Relaxed point defects in Hg11O4I2BrCl (P1)

Each is one defect in a periodic cell, named by the atoms that it adds and removes. Nearby atoms may have rearranged, and its site needn't be the most stable one. Unless it was free, the lattice is the bulk crystal's, which may come from another functional.

I in place of one O atom (Br3Cl3Hg33I7O11, charge -3), loosely relaxed in r2SCAN+rVV10:
57
Lattice="-6.8577 7.0379 -0.0173 0.7046 1.9646 -10.1578 -12.7892 -7.0257 0.2285" pbc="T T T"
Hg -12.472 1.757 -9.89
Hg -5.941 1.914 -9.95
Br -8.363 6.794 -9.646
Br -14.605 -0.376 -9.362
Hg -2.821 2.761 -9.405
Br -8 -0.391 -9.252
Hg -15.914 2.795 -9.285
Hg -9.526 3.148 -9.209
Hg -12.105 -2.147 -8.95
O -13.213 -4.167 -8.725
O -7.062 3.095 -8.595
O -13.621 2.999 -8.456
Hg -6.048 4.95 -8.159
Hg -12.682 4.917 -8.15
Hg -10.764 0.009 -8.002
Hg -4.111 -0.191 -7.782
Hg -17.192 -0.11 -7.55
O -3.128 1.707 -7.516
O -16.183 1.737 -7.393
O -9.785 1.989 -7.427
Hg -0.567 1.971 -6.953
Hg -7.386 1.869 -6.784
Hg -10.785 -3.561 -6.715
Hg -13.974 1.994 -6.51
Cl -8.559 4.911 -6.374
Cl -8.144 -2.104 -6.219
Hg -4.2 2.958 -6.137
Hg -10.965 3.207 -6.092
Cl -14.623 -2.542 -6.004
Hg -11.743 -1.178 -5.541
Hg -7.235 7.432 -4.929
Hg -7.003 0.364 -4.746
Hg -5.785 4.306 -4.637
Hg -12.582 4.471 -4.508
Hg -13.614 0.687 -4.305
I -16.79 -0.052 -4.121
I -3.723 0.502 -4.145
I -10.078 1.268 -3.949
I -10.246 -3.442 -3.655
O -7.014 5.718 -3.521
O -6.769 -1.14 -3.222
O -12.995 -1.037 -3.104
Hg -8.856 5.024 -3.017
Hg -14.687 -2.113 -2.739
O -3.756 4.034 -2.629
O -10.705 4.336 -2.502
Hg -8.695 -1.161 -2.164
I -13.351 -4.963 -1.898
I -6.908 2.463 -1.912
I -13.599 2.532 -1.78
Hg -5.095 5.319 -1.475
Hg -3.677 2.262 -1.361
Hg -9.936 -4.899 -1.345
Hg -5.104 -1.406 -1.325
Hg -11.201 -0.952 -1.34
Hg -10.406 2.549 -1.212
Hg -6.782 6.67 -0.057

I in place of one O atom (Br3Cl3Hg33I7O11, charge -2, atomic moments summing to 0.7 μB), loosely relaxed in r2SCAN+rVV10:
57
Lattice="-6.8577 7.0379 -0.0173 0.7046 1.9646 -10.1578 -12.7892 -7.0257 0.2285" pbc="T T T"
Hg -12.495 1.681 -9.984
Hg -5.849 1.93 -10.012
Br -8.391 6.866 -9.693
Br -7.955 -0.445 -9.363
Hg -2.869 2.793 -9.279
Hg -9.428 3.128 -9.32
Br -14.715 -0.287 -9.16
Hg -15.985 2.761 -9.233
Hg -12.236 -2.022 -8.742
O -7.001 3.086 -8.65
O -13.172 -4.056 -8.631
O -13.62 2.964 -8.553
Hg -12.639 4.871 -8.262
Hg -6.08 4.976 -8.152
Hg -10.683 0.043 -8.102
Hg -4.075 -0.242 -7.837
O -3.138 1.665 -7.452
O -9.723 1.968 -7.535
Hg -17.384 0.024 -7.42
O -16.39 1.931 -7.268
Hg -7.336 1.839 -6.86
Hg -0.544 2.002 -6.911
Hg -10.679 -3.354 -6.565
Hg -13.908 1.975 -6.635
Cl -8.553 4.944 -6.391
Cl -8.155 -2.116 -6.306
Hg -10.899 3.199 -6.183
Hg -4.29 2.861 -6.09
Cl -14.738 -2.564 -5.993
Hg -12.133 -1.776 -5.055
Hg -7.244 7.513 -4.856
Hg -6.974 0.351 -4.81
Hg -5.831 4.32 -4.649
Hg -12.506 4.482 -4.599
Hg -13.669 0.817 -4.342
I -10.234 0.962 -4.239
I -16.801 -0.08 -4.147
I -3.659 0.582 -4.003
I -9.872 -3.537 -3.575
O -7.011 5.78 -3.519
O -6.715 -1.161 -3.302
O -13.079 -1.027 -3.175
Hg -8.853 5.031 -3.083
Hg -14.784 -2.091 -2.712
O -10.684 4.267 -2.615
O -3.816 4.037 -2.522
Hg -8.601 -1.08 -2.184
I -6.971 2.417 -2.025
I -13.261 -4.763 -1.786
I -13.471 2.432 -1.816
Hg -5.212 5.325 -1.456
Hg -5.056 -1.441 -1.403
Hg -9.804 -4.954 -1.265
Hg -11.108 -0.942 -1.328
Hg -10.309 2.521 -1.333
Hg -3.658 2.325 -1.204
Hg -6.83 6.759 -0.043

Br in place of one Hg atom (Br4Cl3Hg32I6O12, charge +1), loosely relaxed in r2SCAN+rVV10:
57
Lattice="-6.8577 7.0379 -0.0173 0.7046 1.9646 -10.1578 -12.7892 -7.0257 0.2285" pbc="T T T"
Hg -6.135 8.942 -10.113
Hg -5.839 1.846 -10.045
Hg -12.379 1.891 -9.938
Br -8.374 6.926 -9.699
Br -14.658 -0.192 -9.436
Br -8.078 -0.106 -9.446
Hg -2.839 2.894 -9.434
Hg -15.927 2.97 -9.308
Hg -9.382 2.96 -9.288
O -13.527 3.113 -8.639
O -6.914 3.07 -8.646
O -13.22 -3.916 -8.518
Hg -6.033 4.997 -8.274
Hg -12.314 -1.984 -8.151
Hg -12.694 5.084 -8.192
Hg -4.091 -0.055 -7.796
Hg -10.577 -0.084 -7.742
Hg -17.22 -0.002 -7.696
O -3.095 1.852 -7.522
O -16.278 1.922 -7.428
O -9.677 1.873 -7.414
Hg -0.676 2.018 -6.856
Hg -13.815 1.978 -6.779
Hg -7.258 1.997 -6.769
Cl -8.131 -2.18 -6.43
Cl -8.445 4.871 -6.377
Hg -4.202 3.101 -6.184
Cl -14.687 -2.178 -6.139
Hg -10.783 3.137 -6.099
Hg -10.446 -3.857 -6.012
Hg -0.423 0.553 -4.754
Hg -13.588 0.431 -4.733
Hg -12.381 4.526 -4.658
Hg -5.749 4.534 -4.715
Hg -7.014 0.608 -4.611
Hg -11.976 -2.48 -4.475
I -3.719 0.571 -4.107
I -10.297 0.488 -4.025
I -16.784 0.635 -3.985
O -6.963 5.831 -3.473
O -6.748 -1.228 -3.413
O -13.256 -1.177 -3.277
Hg -8.795 5.006 -3.059
Br -8.521 -2.004 -2.922
Hg -15.065 -2.031 -2.844
O -10.603 4.163 -2.596
O -4.103 4.174 -2.632
O -10.294 -2.803 -2.416
I -7.079 2.336 -1.954
I -13.566 2.471 -1.968
I -13.293 -4.669 -1.826
Hg -5.028 -1.567 -1.386
Hg -3.792 2.359 -1.407
Hg -5.319 5.483 -1.402
Hg -9.988 -4.697 -1.32
Hg -11.537 -1.551 -1.194
Hg -10.296 2.5 -1.204

Br in place of one Hg atom (Br4Cl3Hg32I6O12, charge -1), loosely relaxed in r2SCAN+rVV10:
57
Lattice="-6.8577 7.0379 -0.0173 0.7046 1.9646 -10.1578 -12.7892 -7.0257 0.2285" pbc="T T T"
Hg -6.12 8.944 -10.17
Hg -5.813 1.899 -10.025
Hg -12.369 1.872 -9.911
Br -14.572 -0.176 -9.698
Br -8.354 6.914 -9.668
Br -8.074 -0.028 -9.63
Hg -2.817 2.923 -9.414
Hg -9.382 2.97 -9.253
Hg -15.985 2.951 -9.229
O -13.18 -3.92 -8.568
O -13.479 3.099 -8.585
O -6.894 3.131 -8.648
Hg -5.961 5.039 -8.275
Hg -12.259 -2.016 -8.167
Hg -12.511 4.987 -8.228
Hg -4.002 -0.078 -7.853
Hg -10.635 -0.034 -7.75
Hg -17.148 0.025 -7.686
O -16.082 1.797 -7.47
O -3.106 1.862 -7.539
O -9.657 1.854 -7.399
Hg -0.596 1.931 -6.952
Hg -7.18 2.032 -6.779
Hg -13.897 2.041 -6.679
Cl -7.836 -1.908 -6.404
Cl -8.459 4.855 -6.409
Cl -14.607 -2.185 -6.218
Hg -4.156 3.106 -6.168
Hg -10.768 3.079 -6.043
Br -10.663 -3.634 -5.845
Hg -7.293 7.47 -4.901
Hg -7.009 0.492 -4.738
Hg -5.725 4.508 -4.704
Hg -12.323 4.527 -4.615
Hg -13.639 0.669 -4.525
Hg -12.128 -2.349 -4.391
I -3.725 0.519 -4.133
I -10.273 0.583 -3.96
I -16.839 0.464 -3.796
O -7.017 5.783 -3.509
O -6.699 -1.2 -3.363
O -13.312 -1.086 -3.2
Hg -8.83 4.966 -3.043
Hg -8.513 -2.041 -2.931
Hg -15.116 -2.011 -2.777
O -4.15 4.089 -2.65
O -10.336 -2.844 -2.46
O -10.639 4.154 -2.534
I -13.303 -4.662 -1.995
I -7.075 2.351 -1.959
I -13.599 2.41 -1.854
Hg -5.352 5.46 -1.459
Hg -3.804 2.359 -1.377
Hg -5.023 -1.564 -1.322
Hg -11.511 -1.528 -1.193
Hg -10.315 2.41 -1.232
Hg -10.066 -4.588 -1.146

Br in place of one O atom (Br4Cl3Hg33I6O11, charge +1), loosely relaxed in r2SCAN+rVV10:
57
Lattice="-6.8577 7.0379 -0.0173 0.7046 1.9646 -10.1578 -12.7892 -7.0257 0.2285" pbc="T T T"
Hg -6.238 8.875 -10.166
Hg -5.795 1.839 -9.942
Br -8.093 -0.177 -9.738
Br -14.576 -0.048 -9.486
Br -8.477 6.796 -9.508
Hg -2.884 3.117 -9.37
Hg -16.037 2.835 -9.342
Hg -9.351 2.898 -9.324
O -6.975 2.993 -8.582
O -13.206 -3.954 -8.54
Br -13.136 3.373 -8.433
Hg -12.181 -2.09 -8.258
Hg -6.139 4.931 -8.273
Hg -3.817 -0.156 -7.849
Hg -10.588 -0.099 -7.82
Hg -17.43 -0.037 -7.687
O -3.078 2 -7.543
Hg -6.297 -0.838 -7.359
O -16.309 1.789 -7.442
O -9.66 1.811 -7.436
Hg -14.088 0.834 -6.877
Hg -0.764 2.017 -6.851
Hg -7.332 2.064 -6.591
Cl -8.401 -1.843 -6.363
Cl -14.709 -2.145 -6.277
Cl -8.513 4.837 -6.317
Hg -4.216 3.137 -6.18
Hg -10.512 -3.978 -6.063
Hg -10.828 3.047 -6.135
Hg -0.411 0.563 -4.757
Hg -12.056 -2.455 -4.71
Hg -5.763 4.552 -4.717
Hg -12.283 4.525 -4.641
Hg -13.144 0.931 -4.465
Hg -6.856 0.739 -4.412
I -16.8 0.565 -4.083
I -3.702 0.641 -4.003
I -10.191 0.583 -3.91
O -7.011 5.832 -3.487
O -13.17 -1.208 -3.402
O -6.639 -1.23 -3.374
Hg -8.839 5 -3.073
Hg -8.453 -2.113 -3.035
Hg -15.018 -1.94 -2.973
O -10.226 -3.065 -2.681
O -4.039 4.277 -2.66
O -10.644 4.182 -2.549
I -13.594 2.308 -2
I -7.059 2.437 -1.864
I -13.272 -4.639 -1.802
Hg -11.498 -1.795 -1.49
Hg -5.374 5.492 -1.477
Hg -9.978 -4.827 -1.38
Hg -3.761 2.49 -1.396
Hg -4.991 -1.507 -1.334
Hg -10.337 2.402 -1.271
Hg -12.849 -0.173 -0.036

Br in place of one O atom (Br4Cl3Hg33I6O11, charge +3), loosely relaxed in r2SCAN+rVV10:
57
Lattice="-6.8577 7.0379 -0.0173 0.7046 1.9646 -10.1578 -12.7892 -7.0257 0.2285" pbc="T T T"
Hg -6.175 8.897 -10.126
Hg -12.213 1.864 -9.93
Hg -5.845 1.892 -9.793
Br -14.455 -0.247 -9.571
Br -8.313 6.889 -9.594
Br -8.233 -0.184 -9.453
Hg -2.726 3.016 -9.457
Hg -8.133 -2.72 -9.326
Hg -9.441 3.035 -9.095
Hg -3.901 5.951 -8.623
O -13.166 -3.899 -8.5
O -7.095 2.979 -8.506
O -13.134 3.195 -8.477
Br -16.397 2.372 -8.257
Hg -6.384 5.158 -8.211
Hg -12.299 -1.971 -8.129
Hg -11.99 4.957 -7.98
Hg -3.807 0.095 -7.656
Hg -10.781 0.05 -7.581
O -3.048 2.057 -7.504
O -9.699 1.867 -7.252
Hg -0.62 2.094 -6.817
Hg -13.577 2.058 -6.676
Hg -7.247 1.878 -6.648
Cl -8.448 5.024 -6.474
Cl -14.696 -2.065 -6.313
Cl -7.95 -2.178 -6.158
Hg -4.292 3.171 -6.189
Hg -10.299 -3.387 -6.031
Hg -10.669 3.076 -5.782
Hg -0.594 0.441 -4.854
I -16.87 0.286 -4.84
Hg -13.597 0.395 -4.73
Hg -5.927 4.433 -4.679
Hg -12.144 -2.492 -4.489
Hg -6.992 0.542 -4.473
Hg -12.217 4.588 -4.414
I -3.688 0.589 -4.095
I -10.422 0.612 -3.762
O -7.121 5.803 -3.487
O -13.432 -1.244 -3.302
O -6.622 -1.213 -3.155
Hg -15.225 -2.098 -2.878
Hg -8.895 4.99 -2.871
Hg -10.507 -5.044 -2.759
Hg -8.46 -2.019 -2.838
O -4.236 4.119 -2.678
O -10.3 -2.82 -2.544
O -10.721 4.193 -2.344
I -7.153 2.305 -1.86
I -14.459 1.87 -1.804
I -13.072 -4.656 -1.711
Hg -3.976 2.184 -1.561
Hg -5.44 5.407 -1.43
Hg -11.549 -1.642 -1.275
Hg -5.017 -1.526 -1.081
Hg -10.406 2.384 -1.132

Br in place of one O atom (Br4Cl3Hg33I6O11, charge -1), loosely relaxed in r2SCAN+rVV10:
57
Lattice="-6.8577 7.0379 -0.0173 0.7046 1.9646 -10.1578 -12.7892 -7.0257 0.2285" pbc="T T T"
Hg -5.864 1.85 -10.023
Hg -12.454 1.649 -9.923
Br -8.373 6.927 -9.697
Br -14.741 -0.208 -9.377
Hg -2.851 2.821 -9.409
Br -8.008 -0.419 -9.27
Hg -15.953 2.895 -9.257
Hg -9.413 3.116 -9.289
O -6.964 3.061 -8.666
O -13.158 -3.95 -8.606
O -13.6 2.966 -8.527
Hg -12.302 -1.973 -8.321
Hg -12.639 4.883 -8.243
Hg -6.055 4.965 -8.244
Hg -4.076 -0.211 -7.865
Hg -10.677 0.027 -7.88
Hg -17.313 -0.015 -7.574
O -3.161 1.736 -7.553
O -9.742 1.967 -7.501
O -16.396 1.934 -7.359
Hg -0.671 1.998 -6.929
Hg -7.307 1.872 -6.84
Hg -13.924 1.994 -6.606
Cl -8.531 4.881 -6.449
Cl -8.207 -2.181 -6.279
Hg -10.674 -3.665 -6.224
Cl -14.705 -2.358 -6.229
Hg -4.261 2.95 -6.178
Hg -10.891 3.193 -6.115
Hg -7.281 7.526 -4.877
Hg -6.996 0.387 -4.787
Hg -12.155 -2.217 -4.682
Hg -5.782 4.393 -4.705
Hg -12.536 4.489 -4.587
Hg -13.64 0.74 -4.38
I -10.318 0.716 -4.386
I -16.878 0.085 -4.222
I -3.654 0.593 -4.084
O -7.016 5.784 -3.556
Br -9.417 -3.551 -3.466
O -6.697 -1.134 -3.297
O -13.178 -1.085 -3.16
Hg -8.85 5.017 -3.114
Hg -14.944 -2.047 -2.73
O -3.98 4.092 -2.603
O -10.664 4.218 -2.628
Hg -8.6 -1.078 -2.202
I -7.019 2.404 -2.029
I -13.128 -4.62 -1.876
I -13.404 2.326 -1.719
Hg -5.31 5.383 -1.464
Hg -5.053 -1.52 -1.396
Hg -3.706 2.317 -1.364
Hg -9.83 -4.871 -1.328
Hg -10.267 2.524 -1.294
Hg -11.036 -1.011 -1.199
Hg -6.825 6.925 -0.06

Cl in place of one Hg atom (Br3Cl4Hg32I6O12, charge +1), loosely relaxed in r2SCAN+rVV10:
57
Lattice="-6.8577 7.0379 -0.0173 0.7046 1.9646 -10.1578 -12.7892 -7.0257 0.2285" pbc="T T T"
Hg -6.202 8.958 -10.099
Br -8.141 -0.053 -9.949
Hg -12.379 1.776 -9.835
Br -8.432 6.858 -9.691
Hg -9.35 2.881 -9.418
Hg -2.852 3 -9.447
Hg -15.657 3.274 -9.382
Br -14.79 -0.054 -9.091
O -6.916 3.099 -8.703
O -13.25 -3.879 -8.534
O -13.473 3.08 -8.524
Hg -6.169 5.067 -8.276
Hg -12.126 -2.055 -8.247
Hg -12.586 5.071 -8.213
Hg -4.054 0.001 -7.931
Hg -10.448 -0.142 -7.76
Hg -17.374 0.074 -7.655
O -3.103 1.934 -7.566
O -9.565 1.823 -7.515
O -16.453 2.131 -7.332
Hg -0.646 1.877 -6.965
Hg -7.149 1.984 -6.831
Cl -8.015 -1.88 -6.643
Hg -13.836 2.078 -6.579
Cl -8.391 4.809 -6.359
Cl -10.496 -3.899 -6.303
Hg -10.673 3.057 -6.182
Hg -4.174 3.079 -6.146
Cl -13.878 -2.374 -5.725
Hg -7.324 7.413 -4.914
Hg -6.928 0.437 -4.79
Hg -12.258 4.444 -4.719
Hg -5.676 4.496 -4.616
Hg -13.612 0.75 -4.373
Hg -12.012 -2.392 -4.16
I -10.312 0.371 -4.195
I -16.87 0.498 -4.085
I -3.7 0.562 -4.061
O -6.698 -1.341 -3.511
O -6.996 5.79 -3.476
Hg -8.552 -2.159 -3.111
Hg -8.822 4.942 -3.064
O -13.333 -0.84 -2.915
O -10.47 -2.888 -2.708
O -10.661 4.132 -2.635
Hg -15.086 -1.781 -2.543
O -4.096 4.287 -2.539
I -7.085 2.32 -2.111
I -13.338 -4.583 -1.896
I -13.644 2.484 -1.763
Hg -10.324 -5.015 -1.597
Hg -5.044 -1.551 -1.433
Hg -3.859 2.393 -1.439
Hg -10.39 2.382 -1.346
Hg -5.403 5.498 -1.342
Hg -11.509 -1.68 -1.079
Hg -6.501 -0.035 0.049

Cl in place of one Hg atom (Br3Cl4Hg32I6O12, charge -1), loosely relaxed in r2SCAN+rVV10:
57
Lattice="-6.8577 7.0379 -0.0173 0.7046 1.9646 -10.1578 -12.7892 -7.0257 0.2285" pbc="T T T"
Hg -5.795 1.904 -10.055
Hg -12.402 1.853 -9.84
Br -14.594 -0.192 -9.702
Br -8.074 0 -9.658
Br -8.363 6.906 -9.714
Hg -2.79 2.889 -9.437
Hg -9.381 2.955 -9.264
Hg -16.016 2.99 -9.204
O -6.873 3.124 -8.662
O -13.132 -3.936 -8.585
O -13.517 3.093 -8.539
Hg -5.958 5.042 -8.298
Hg -12.176 -2.062 -8.156
Hg -12.546 4.985 -8.198
Hg -4.004 -0.097 -7.85
Hg -10.564 -0.079 -7.723
Hg -17.188 0.053 -7.698
O -3.067 1.83 -7.561
O -16.129 1.82 -7.465
O -9.651 1.848 -7.401
Hg -0.541 1.915 -6.978
Hg -7.169 2.033 -6.794
Hg -14.009 2.06 -6.613
Cl -7.947 -1.907 -6.438
Cl -8.486 4.845 -6.445
Cl -14.551 -2.232 -6.204
Hg -4.11 3.088 -6.2
Hg -10.791 3.069 -6.068
Cl -10.769 -3.582 -5.769
Hg -7.248 7.442 -4.937
Hg -7.02 0.484 -4.763
Hg -5.709 4.469 -4.751
Hg -12.367 4.502 -4.65
Hg -12.128 -2.335 -4.379
Hg -13.619 0.732 -4.446
I -3.726 0.493 -4.169
I -10.286 0.588 -3.987
I -16.846 0.49 -3.801
O -7.013 5.734 -3.567
O -6.737 -1.227 -3.404
O -13.302 -1.086 -3.182
Hg -8.838 4.93 -3.112
Hg -8.557 -2.045 -2.95
Hg -15.115 -2.01 -2.797
O -4.138 4.064 -2.689
O -10.648 4.132 -2.576
O -10.382 -2.827 -2.455
I -13.324 -4.686 -2.051
I -7.072 2.337 -1.98
I -13.613 2.429 -1.794
Hg -5.355 5.435 -1.514
Hg -5.018 -1.558 -1.372
Hg -3.771 2.348 -1.397
Hg -11.544 -1.523 -1.155
Hg -10.32 2.433 -1.221
Hg -10.106 -4.578 -1.144
Hg -6.811 6.964 -0.059

Cl in place of one O atom (Br3Cl4Hg33I6O11, charge +1), relaxed in r2SCAN+rVV10:
57
Lattice="-6.8577 7.0379 -0.0173 0.7046 1.9646 -10.1578 -12.7892 -7.0257 0.2285" pbc="T T T"
Hg -6.217 8.879 -10.162
Hg -5.784 1.879 -9.985
Br -8.073 -0.153 -9.756
Br -8.47 6.828 -9.555
Br -14.577 -0.034 -9.468
Hg -2.87 3.109 -9.362
Hg -16.022 2.864 -9.282
Hg -9.354 2.921 -9.335
O -6.972 3.006 -8.608
O -13.191 -3.959 -8.527
Cl -13.158 3.304 -8.425
Hg -6.171 4.959 -8.257
Hg -12.167 -2.099 -8.243
Hg -3.817 -0.153 -7.871
Hg -10.58 -0.099 -7.825
Hg -17.438 -0.022 -7.662
Hg -6.267 -0.973 -7.461
O -9.659 1.816 -7.461
O -3.068 1.98 -7.538
O -16.296 1.788 -7.402
Hg -14.071 0.828 -6.872
Hg -0.75 2.017 -6.838
Hg -7.296 2.028 -6.65
Cl -8.382 -1.882 -6.426
Cl -8.524 4.858 -6.359
Cl -14.699 -2.161 -6.252
Hg -10.833 3.044 -6.166
Hg -4.213 3.125 -6.181
Hg -10.501 -3.985 -6.016
Hg -12.042 -2.453 -4.674
Hg -0.406 0.565 -4.743
Hg -12.305 4.502 -4.67
Hg -5.765 4.542 -4.723
Hg -6.872 0.698 -4.47
Hg -13.168 0.93 -4.43
I -16.803 0.574 -4.015
I -3.709 0.632 -4.003
I -10.195 0.58 -3.932
O -7.016 5.819 -3.495
O -6.661 -1.254 -3.407
O -13.165 -1.203 -3.373
Hg -8.848 4.992 -3.097
Hg -8.477 -2.112 -3.027
Hg -15.016 -1.946 -2.962
O -4.038 4.266 -2.661
O -10.256 -3.034 -2.62
O -10.658 4.178 -2.582
I -13.6 2.316 -1.968
I -7.059 2.434 -1.908
I -13.274 -4.637 -1.787
Hg -5.365 5.497 -1.483
Hg -11.522 -1.738 -1.445
Hg -4.992 -1.488 -1.375
Hg -3.764 2.49 -1.385
Hg -9.987 -4.771 -1.294
Hg -10.337 2.424 -1.28
Hg -12.872 -0.122 0.021

Cl in place of one O atom (Br3Cl4Hg33I6O11, charge +3), loosely relaxed in r2SCAN+rVV10:
57
Lattice="-6.8577 7.0379 -0.0173 0.7046 1.9646 -10.1578 -12.7892 -7.0257 0.2285" pbc="T T T"
Hg -6.12 8.892 -10.06
Hg -12.205 1.867 -9.957
Hg -5.845 1.918 -9.795
Br -8.306 6.902 -9.576
Br -14.472 -0.186 -9.502
Br -8.239 -0.171 -9.512
Hg -2.729 3.037 -9.435
Hg -8.112 -2.693 -9.281
Hg -9.438 3.038 -9.095
Hg -3.92 6.004 -8.58
O -13.159 -3.909 -8.478
O -7.095 2.988 -8.495
O -13.128 3.19 -8.492
Cl -16.365 2.468 -8.302
Hg -6.388 5.164 -8.177
Hg -12.293 -1.976 -8.137
Hg -11.979 4.947 -7.969
Hg -3.812 0.092 -7.653
Hg -10.777 0.048 -7.607
O -3.073 2.06 -7.494
O -9.695 1.861 -7.261
Hg -0.649 2.094 -6.792
Hg -13.592 2.033 -6.715
Hg -7.245 1.869 -6.646
Cl -8.453 5.017 -6.442
Cl -14.703 -2.091 -6.303
Cl -7.964 -2.197 -6.215
Hg -4.31 3.169 -6.166
Hg -10.301 -3.498 -6.11
Hg -10.673 3.053 -5.781
I -16.879 0.318 -4.907
Hg -13.584 0.365 -4.772
Hg -0.612 0.443 -4.833
Hg -12.095 -2.517 -4.55
Hg -5.922 4.447 -4.642
Hg -7.004 0.513 -4.482
Hg -12.226 4.559 -4.413
I -3.715 0.588 -4.064
I -10.417 0.616 -3.757
O -7.103 5.83 -3.45
O -13.383 -1.274 -3.349
O -6.649 -1.249 -3.168
Hg -15.182 -2.098 -2.898
Hg -8.488 -2.06 -2.872
Hg -8.882 5.013 -2.847
Hg -10.555 -5.092 -2.734
O -4.199 4.155 -2.663
O -10.336 -2.844 -2.591
O -10.713 4.214 -2.34
I -7.142 2.325 -1.872
I -14.549 1.789 -1.804
I -13.085 -4.662 -1.671
Hg -3.964 2.22 -1.537
Hg -5.379 5.438 -1.391
Hg -11.559 -1.642 -1.317
Hg -5.017 -1.496 -1.092
Hg -10.397 2.416 -1.119

Cl in place of one O atom (Br3Cl4Hg33I6O11, charge -1), loosely relaxed in r2SCAN+rVV10:
57
Lattice="-6.8577 7.0379 -0.0173 0.7046 1.9646 -10.1578 -12.7892 -7.0257 0.2285" pbc="T T T"
Hg -5.859 1.851 -10.028
Hg -12.427 1.689 -9.926
Br -8.364 6.905 -9.709
Br -14.722 -0.194 -9.369
Hg -2.834 2.837 -9.412
Br -7.999 -0.361 -9.251
Hg -15.965 2.961 -9.257
Hg -9.402 3.106 -9.305
O -6.955 3.074 -8.667
O -13.148 -3.927 -8.591
O -13.605 3.003 -8.558
Hg -12.627 4.91 -8.27
Hg -6.045 4.984 -8.251
Hg -12.296 -1.961 -8.242
Hg -4.035 -0.208 -7.891
Hg -10.657 0.039 -7.839
Hg -17.3 0.01 -7.582
O -3.136 1.744 -7.558
O -9.735 1.986 -7.486
O -16.395 1.978 -7.381
Hg -0.644 1.988 -6.934
Hg -7.294 1.891 -6.841
Hg -13.911 2.015 -6.649
Cl -8.526 4.89 -6.444
Cl -8.218 -2.161 -6.28
Cl -14.672 -2.352 -6.213
Hg -4.251 2.94 -6.18
Hg -10.622 -3.675 -6.133
Hg -10.882 3.226 -6.113
Hg -7.281 7.5 -4.89
Hg -7.012 0.381 -4.776
Hg -5.772 4.392 -4.701
Hg -12.125 -2.259 -4.591
Hg -12.528 4.497 -4.591
Hg -13.636 0.707 -4.442
I -16.88 0.083 -4.262
I -10.316 0.801 -4.29
I -3.661 0.586 -4.078
Cl -9.402 -3.69 -3.487
O -7.014 5.779 -3.546
O -6.731 -1.159 -3.294
O -13.204 -1.067 -3.161
Hg -8.847 5.012 -3.094
Hg -14.969 -2.026 -2.723
O -3.998 4.107 -2.586
O -10.661 4.209 -2.617
Hg -8.675 -1.27 -2.305
I -7.007 2.403 -2.008
I -13.106 -4.609 -1.917
I -13.427 2.358 -1.731
Hg -5.332 5.395 -1.452
Hg -9.813 -4.874 -1.379
Hg -5.06 -1.552 -1.38
Hg -3.713 2.319 -1.363
Hg -10.275 2.442 -1.349
Hg -11.084 -1.121 -1.202
Hg -6.82 6.958 -0.052

Cl in place of one I atom (Br3Cl4Hg33I5O12, charge +2), loosely relaxed in r2SCAN+rVV10:
57
Lattice="-6.8577 7.0379 -0.0173 0.7046 1.9646 -10.1578 -12.7892 -7.0257 0.2285" pbc="T T T"
Hg -5.87 1.868 -10.066
Hg -12.358 1.715 -9.71
Br -8.133 -0.166 -9.635
Br -8.434 6.899 -9.643
Br -14.706 -0.13 -9.459
Hg -15.862 2.734 -9.513
Hg -2.892 3.001 -9.545
Hg -9.437 2.922 -9.336
O -7.009 3.036 -8.681
O -13.288 -3.927 -8.62
O -13.441 3 -8.376
Hg -6.121 4.953 -8.381
Hg -12.359 -2.025 -8.215
Hg -12.623 5.032 -8.156
Hg -4.146 0.009 -7.885
Hg -10.578 -0.181 -7.778
Hg -17.389 -0.015 -7.845
O -3.177 1.924 -7.659
O -16.479 1.924 -7.567
O -9.722 1.803 -7.489
Hg -0.76 1.947 -7.004
Hg -7.293 1.96 -6.79
Hg -14.244 2.212 -6.584
Cl -8.292 -2.036 -6.375
Hg -4.201 3.182 -6.275
Cl -8.595 4.751 -6.336
Hg -10.688 -3.806 -6.211
Hg -10.863 3.049 -6.191
Cl -14.644 -2.23 -6.137
Hg -7.346 7.464 -4.975
Hg -5.811 4.503 -4.792
Hg -6.909 0.53 -4.688
Hg -12.382 4.467 -4.68
Hg -12.084 -2.437 -4.554
I -15.43 1.251 -4.37
I -10.391 0.606 -4.151
I -3.734 0.583 -4.199
O -6.995 5.84 -3.568
O -6.692 -1.273 -3.4
O -13.178 -1.258 -3.116
Hg -8.839 5.014 -3.13
Hg -8.52 -2.033 -2.957
Hg -15.056 -1.994 -2.861
Hg -12.819 0.956 -2.922
O -4.123 4.268 -2.759
O -10.65 4.184 -2.597
O -10.329 -2.844 -2.503
I -7.09 2.376 -2.056
I -13.218 -4.687 -1.953
Hg -3.827 2.408 -1.557
Hg -5.403 5.471 -1.49
Hg -5.013 -1.501 -1.389
Cl -13.494 2.684 -1.298
Hg -9.943 -4.572 -1.244
Hg -10.241 2.587 -1.154
Hg -11.595 -1.679 -1.144
Hg -6.952 6.974 -0.09
